Relaxed surfaces of AsSi2Ni9 (P-3m1)

Miller indices refer to the conventional cell with roughly a = 5.0 Å, c = 6.1 Å. A slab's termination, or an adsorbate's site, needn't be the most stable one. Unless it was free, the lattice is the bulk crystal's, which may come from another functional.

A (0001) slab with H added as an adsorbate (As6HNi54Si12), relaxed in r2SCAN with the first 36 atoms held:
73
Lattice="0 8.5566 0 -7.4102 4.2783 0 0 0 24.0555" pbc="T T F"
As 0 0 5.642
As -2.47 4.278 5.642
As -4.94 8.557 5.642
Ni -3.69 2.13 5.794
Ni -1.25 2.13 5.794
Ni -4.94 4.296 5.794
Ni 0 4.296 5.794
Ni -6.16 6.409 5.794
Ni -3.72 6.409 5.794
Ni -1.22 6.409 5.794
Ni -2.47 8.574 5.794
Ni -6.19 10.687 5.794
Si -2.47 1.426 7.749
Si -4.94 5.704 7.749
Si 0 5.704 7.749
Ni 0 1.435 7.778
Ni -6.167 3.561 7.778
Ni -3.713 3.561 7.778
Ni -1.227 3.561 7.778
Ni -2.47 5.713 7.778
Ni -6.183 7.839 7.778
Ni -3.697 7.839 7.778
Ni -1.243 7.839 7.778
Ni -4.94 9.992 7.778
Ni -1.247 0.72 9.748
Ni -2.47 2.838 9.748
Ni -6.163 4.999 9.748
Ni -3.718 4.999 9.748
Ni -1.223 4.999 9.748
Ni -4.94 7.116 9.748
Ni 0 7.116 9.748
Ni -6.188 9.277 9.748
Ni -3.693 9.277 9.748
Si -4.94 2.852 9.77
Si 0 2.852 9.77
Si -2.47 7.131 9.77
As -0.003 0.002 11.773
Ni -3.701 2.137 11.794
Ni -1.239 2.137 11.794
Ni -4.934 4.28 11.793
As -2.47 4.275 11.773
Ni -0.006 4.28 11.793
Ni -6.177 6.411 11.793
Ni -3.71 6.422 11.793
Ni -1.23 6.422 11.793
As -4.937 8.558 11.773
Ni -2.47 8.561 11.794
Ni -6.174 10.689 11.793
Ni -0.008 1.436 13.83
Ni -6.175 3.565 13.805
Ni -3.709 3.553 13.83
Ni -1.231 3.553 13.83
Si -4.94 5.704 13.833
Ni -2.47 5.705 13.805
Si 0 5.704 13.833
Ni -6.176 7.843 13.805
Ni -3.693 7.846 13.83
Ni -1.247 7.846 13.83
Ni -4.932 9.992 13.83
Si -2.47 1.426 13.855
Ni -1.255 0.725 15.825
Ni -2.47 2.829 15.825
Si -4.964 2.866 15.79
Ni -6.157 4.997 15.772
Ni -3.719 5.004 15.772
Ni -1.221 5.004 15.772
Si -7.387 7.144 15.79
Ni -4.944 7.112 15.772
Si -2.47 7.104 15.79
Ni -6.193 9.275 15.772
Ni -3.685 9.281 15.825
Ni -7.406 11.39 15.772
H -2.47 1.426 16.788

A (0001) slab with H added as an adsorbate (As6HNi54Si12), relaxed in r2SCAN with the first 36 atoms held:
73
Lattice="0 8.5566 0 -7.4102 4.2783 0 0 0 24.0555" pbc="T T F"
Si -4.94 2.852 5.743
Si 0 2.852 5.743
Si -2.47 7.131 5.743
Ni -1.25 0.721 5.777
Ni -2.47 2.835 5.777
Ni -6.161 5 5.777
Ni -3.72 5 5.777
Ni -1.22 5 5.777
Ni -4.94 7.114 5.777
Ni 0 7.114 5.777
Ni -6.19 9.278 5.777
Ni -3.691 9.278 5.777
Si -2.47 1.426 7.711
Ni 0 1.435 7.738
Ni -6.167 3.561 7.738
Ni -3.713 3.561 7.738
Ni -1.227 3.561 7.738
Si -4.94 5.704 7.711
Ni -2.47 5.714 7.738
Si 0 5.704 7.711
Ni -6.183 7.839 7.738
Ni -3.697 7.839 7.738
Ni -1.243 7.839 7.738
Ni -4.94 9.992 7.738
As 0 0 9.77
Ni -3.705 2.139 9.77
Ni -1.235 2.139 9.77
Ni -4.94 4.278 9.77
As -2.47 4.278 9.77
Ni 0 4.278 9.77
Ni -6.175 6.417 9.77
Ni -3.705 6.417 9.77
Ni -1.235 6.417 9.77
As -4.94 8.557 9.77
Ni -2.47 8.557 9.77
Ni -6.175 10.696 9.77
Ni -1.247 0.724 11.814
Ni -2.474 2.837 11.813
Si -4.94 2.855 11.781
Ni -6.161 4.999 11.811
Ni -3.72 5 11.812
Ni -1.223 5.001 11.813
Si -7.408 7.129 11.781
Ni -4.941 7.114 11.811
Si -2.473 7.129 11.78
Ni -6.19 9.275 11.813
Ni -3.69 9.274 11.813
Ni -7.408 11.393 11.813
Si -2.47 1.425 13.801
Ni -6.162 3.567 13.785
Ni -3.718 3.569 13.786
Ni -1.22 3.555 13.774
Ni -7.4 5.713 13.786
Si -4.94 5.704 13.81
Ni -2.479 5.713 13.786
Si 0 5.704 13.801
Ni -6.179 7.83 13.786
Ni -3.702 7.829 13.785
Ni -1.251 7.835 13.774
Ni -4.939 9.999 13.775
Ni -3.681 2.147 15.763
Ni -1.24 2.113 15.762
Ni -4.942 4.303 15.808
Ni -6.152 6.406 15.808
Ni -3.726 6.403 15.808
Ni -1.229 6.394 15.762
Ni -7.393 8.573 15.762
Ni -2.49 8.573 15.762
Ni -6.198 10.701 15.762
As -2.423 4.25 15.865
As -0.047 8.529 15.865
As -4.94 8.61 15.865
H -4.94 5.704 16.766

A (0001) slab with OH added as an adsorbate (As6HNi54OSi12), relaxed in r2SCAN with the first 36 atoms held:
74
Lattice="0 8.5566 0 -7.4102 4.2783 0 0 0 24.0555" pbc="T T F"
As 0 0 5.642
As -2.47 4.278 5.642
As -4.94 8.557 5.642
Ni -3.69 2.13 5.794
Ni -1.25 2.13 5.794
Ni -4.94 4.296 5.794
Ni 0 4.296 5.794
Ni -6.16 6.409 5.794
Ni -3.72 6.409 5.794
Ni -1.22 6.409 5.794
Ni -2.47 8.574 5.794
Ni -6.19 10.687 5.794
Si -2.47 1.426 7.749
Si -4.94 5.704 7.749
Si 0 5.704 7.749
Ni 0 1.435 7.778
Ni -6.167 3.561 7.778
Ni -3.713 3.561 7.778
Ni -1.227 3.561 7.778
Ni -2.47 5.713 7.778
Ni -6.183 7.839 7.778
Ni -3.697 7.839 7.778
Ni -1.243 7.839 7.778
Ni -4.94 9.992 7.778
Ni -1.247 0.72 9.748
Ni -2.47 2.838 9.748
Ni -6.163 4.999 9.748
Ni -3.718 4.999 9.748
Ni -1.223 4.999 9.748
Ni -4.94 7.116 9.748
Ni 0 7.116 9.748
Ni -6.188 9.277 9.748
Ni -3.693 9.277 9.748
Si -4.94 2.852 9.77
Si 0 2.852 9.77
Si -2.47 7.131 9.77
Ni -1.247 2.16 11.79
As -7.405 4.284 11.763
Ni -4.923 4.282 11.792
As -2.478 4.28 11.763
Ni -6.181 6.4 11.792
Ni -3.717 6.431 11.792
Ni -1.257 6.37 11.803
As -4.938 8.549 11.763
Ni -7.359 8.562 11.803
Ni -2.446 8.556 11.79
Ni -6.206 10.738 11.803
Ni -3.718 10.675 11.789
Si -2.47 1.426 13.828
Ni -0.035 1.431 13.812
Ni -3.693 3.532 13.812
Ni -1.22 3.618 13.791
Si -4.94 5.704 13.835
Ni -1.197 7.803 13.791
Ni -3.683 7.87 13.812
Ni -4.994 9.969 13.791
Ni -6.121 3.62 13.862
Ni -2.546 5.724 13.862
Si 0 5.704 13.86
Ni -6.155 7.768 13.862
Ni -2.437 2.823 15.761
Si -0.102 2.909 15.765
Ni -3.811 4.836 15.837
Ni -1.268 5.057 15.784
Ni -6.257 5.161 15.837
Ni -4.753 7.116 15.837
Si -2.371 7.189 15.765
Ni -6.216 9.208 15.784
Ni -3.697 9.313 15.762
Ni -1.278 9.255 15.761
Si -4.939 11.292 15.764
Ni -7.338 11.404 15.784
O -4.94 5.704 17.194
H -4.94 5.705 18.152

A (0001) slab with OH added as an adsorbate (As6HNi54OSi12), relaxed in r2SCAN with the first 36 atoms held:
74
Lattice="0 8.5566 0 -7.4102 4.2783 0 0 0 24.0555" pbc="T T F"
As 0 0 5.642
As -2.47 4.278 5.642
As -4.94 8.557 5.642
Ni -3.69 2.13 5.794
Ni -1.25 2.13 5.794
Ni -4.94 4.296 5.794
Ni 0 4.296 5.794
Ni -6.16 6.409 5.794
Ni -3.72 6.409 5.794
Ni -1.22 6.409 5.794
Ni -2.47 8.574 5.794
Ni -6.19 10.687 5.794
Si -2.47 1.426 7.749
Si -4.94 5.704 7.749
Si 0 5.704 7.749
Ni 0 1.435 7.778
Ni -6.167 3.561 7.778
Ni -3.713 3.561 7.778
Ni -1.227 3.561 7.778
Ni -2.47 5.713 7.778
Ni -6.183 7.839 7.778
Ni -3.697 7.839 7.778
Ni -1.243 7.839 7.778
Ni -4.94 9.992 7.778
Ni -1.247 0.72 9.748
Ni -2.47 2.838 9.748
Ni -6.163 4.999 9.748
Ni -3.718 4.999 9.748
Ni -1.223 4.999 9.748
Ni -4.94 7.116 9.748
Ni 0 7.116 9.748
Ni -6.188 9.277 9.748
Ni -3.693 9.277 9.748
Si -4.94 2.852 9.77
Si 0 2.852 9.77
Si -2.47 7.131 9.77
As -4.94 8.545 11.749
Ni -3.693 2.149 11.795
Ni -1.228 2.119 11.808
As -7.405 4.276 11.772
Ni -4.94 4.278 11.794
As -2.475 4.276 11.772
Ni -0.002 4.275 11.782
Ni -6.173 6.407 11.793
Ni -3.708 6.407 11.793
Ni -1.242 6.397 11.808
Ni -2.468 8.553 11.782
Ni -6.187 10.705 11.795
Si -2.462 1.43 13.84
Ni -1.248 3.567 13.805
Si -0.008 5.708 13.84
Ni -6.192 7.848 13.791
Ni -3.688 7.848 13.791
Ni -1.222 7.846 13.805
Ni -4.94 9.974 13.773
Ni -6.151 3.583 13.85
Ni -3.729 3.583 13.85
Ni -7.377 5.72 13.859
Si -4.94 5.695 13.857
Ni -2.503 5.72 13.859
Ni -4.94 7.158 15.723
Si -4.94 11.26 15.734
Ni -1.25 0.721 15.782
Ni -2.487 2.834 15.778
Si -0.041 2.876 15.784
Ni -1.22 5 15.782
Si -2.429 7.154 15.784
Ni -6.204 9.257 15.76
Ni -3.676 9.257 15.76
Ni -7.394 11.391 15.778
Ni -6.171 5.064 15.897
Ni -3.709 5.064 15.897
O -4.94 5.101 17.385
H -4.94 5.89 17.938

A (0001) slab with OH added as an adsorbate (As6HNi54OSi12), relaxed in r2SCAN with the first 36 atoms held:
74
Lattice="0 8.5566 0 -7.4102 4.2783 0 0 0 24.0555" pbc="T T F"
As 0 0 5.642
As -2.47 4.278 5.642
As -4.94 8.557 5.642
Ni -3.69 2.13 5.794
Ni -1.25 2.13 5.794
Ni -4.94 4.296 5.794
Ni 0 4.296 5.794
Ni -6.16 6.409 5.794
Ni -3.72 6.409 5.794
Ni -1.22 6.409 5.794
Ni -2.47 8.574 5.794
Ni -6.19 10.687 5.794
Si -2.47 1.426 7.749
Si -4.94 5.704 7.749
Si 0 5.704 7.749
Ni 0 1.435 7.778
Ni -6.167 3.561 7.778
Ni -3.713 3.561 7.778
Ni -1.227 3.561 7.778
Ni -2.47 5.713 7.778
Ni -6.183 7.839 7.778
Ni -3.697 7.839 7.778
Ni -1.243 7.839 7.778
Ni -4.94 9.992 7.778
Ni -1.247 0.72 9.748
Ni -2.47 2.838 9.748
Ni -6.163 4.999 9.748
Ni -3.718 4.999 9.748
Ni -1.223 4.999 9.748
Ni -4.94 7.116 9.748
Ni 0 7.116 9.748
Ni -6.188 9.277 9.748
Ni -3.693 9.277 9.748
Si -4.94 2.852 9.77
Si 0 2.852 9.77
Si -2.47 7.131 9.77
Ni -1.222 2.108 11.806
Ni -3.689 2.16 11.793
As -7.396 4.277 11.779
Ni -4.94 4.279 11.811
As -2.484 4.277 11.779
Ni -6.167 6.408 11.798
Ni -3.713 6.408 11.798
Ni -1.248 6.386 11.806
Ni -7.4 8.547 11.77
Ni -2.48 8.547 11.77
As -4.94 8.558 11.766
Ni -6.191 10.716 11.793
Si -2.47 1.435 13.826
Ni -1.25 3.593 13.776
Si 0 5.713 13.826
Ni -6.192 7.853 13.811
Ni -3.688 7.853 13.811
Ni -1.22 7.872 13.776
Ni -4.94 9.97 13.772
Ni -6.134 3.565 13.895
Ni -3.746 3.565 13.895
Ni -7.39 5.745 13.856
Si -4.94 5.705 13.858
Ni -2.49 5.745 13.856
Ni -2.423 2.828 15.75
Ni -0.047 7.107 15.75
Si -0.012 2.908 15.807
Ni -1.184 4.984 15.774
Ni -6.257 5.119 15.83
Ni -3.623 5.119 15.83
Ni -4.94 7.185 15.762
Si -2.458 7.186 15.807
Ni -6.187 9.314 15.774
Ni -3.693 9.314 15.774
Ni -1.286 9.262 15.774
Si -4.94 11.284 15.854
O -4.94 4.119 17.038
H -4.94 4.024 17.998

A (0001) slab with OH added as an adsorbate (As6HNi54OSi12), relaxed in r2SCAN with the first 36 atoms held:
74
Lattice="0 8.5566 0 -7.4102 4.2783 0 0 0 24.0555" pbc="T T F"
As 0 0 5.642
As -2.47 4.278 5.642
As -4.94 8.557 5.642
Ni -3.69 2.13 5.794
Ni -1.25 2.13 5.794
Ni -4.94 4.296 5.794
Ni 0 4.296 5.794
Ni -6.16 6.409 5.794
Ni -3.72 6.409 5.794
Ni -1.22 6.409 5.794
Ni -2.47 8.574 5.794
Ni -6.19 10.687 5.794
Si -2.47 1.426 7.749
Si -4.94 5.704 7.749
Si 0 5.704 7.749
Ni 0 1.435 7.778
Ni -6.167 3.561 7.778
Ni -3.713 3.561 7.778
Ni -1.227 3.561 7.778
Ni -2.47 5.713 7.778
Ni -6.183 7.839 7.778
Ni -3.697 7.839 7.778
Ni -1.243 7.839 7.778
Ni -4.94 9.992 7.778
Ni -1.247 0.72 9.748
Ni -2.47 2.838 9.748
Ni -6.163 4.999 9.748
Ni -3.718 4.999 9.748
Ni -1.223 4.999 9.748
Ni -4.94 7.116 9.748
Ni 0 7.116 9.748
Ni -6.188 9.277 9.748
Ni -3.693 9.277 9.748
Si -4.94 2.852 9.77
Si 0 2.852 9.77
Si -2.47 7.131 9.77
As -0.001 0.001 11.783
Ni -1.248 2.14 11.808
Ni -3.725 2.151 11.766
Ni -4.977 4.291 11.821
As -2.481 4.28 11.77
Ni -0.015 4.296 11.798
Ni -6.193 6.428 11.765
Ni -3.728 6.422 11.798
Ni -1.253 6.428 11.765
As -4.947 8.565 11.77
Ni -2.477 8.567 11.808
Ni -6.205 10.721 11.821
Si -2.474 1.428 13.823
Ni -1.196 3.546 13.842
Ni -3.677 3.55 13.793
Ni -7.371 5.686 13.809
Si -4.963 5.704 13.84
Ni -2.443 5.7 13.786
Si -0.01 5.724 13.84
Ni -6.158 7.822 13.786
Ni -3.669 7.819 13.842
Ni -1.2 7.819 13.809
Ni -4.913 9.966 13.793
Ni -6.09 3.516 13.979
Ni -1.309 0.756 15.741
Ni -3.74 5.044 15.713
Ni -6.238 9.273 15.713
Ni -2.485 2.853 15.787
Si -0.01 2.864 15.797
Ni -1.258 4.99 15.785
Ni -6.256 5.089 15.841
Si -2.486 7.133 15.797
Ni -4.95 7.151 15.785
Ni -0.125 7.152 15.841
Ni -3.714 9.282 15.787
Si -4.81 2.777 15.856
O -5.832 3.367 17.178
H -5.583 3.223 18.103
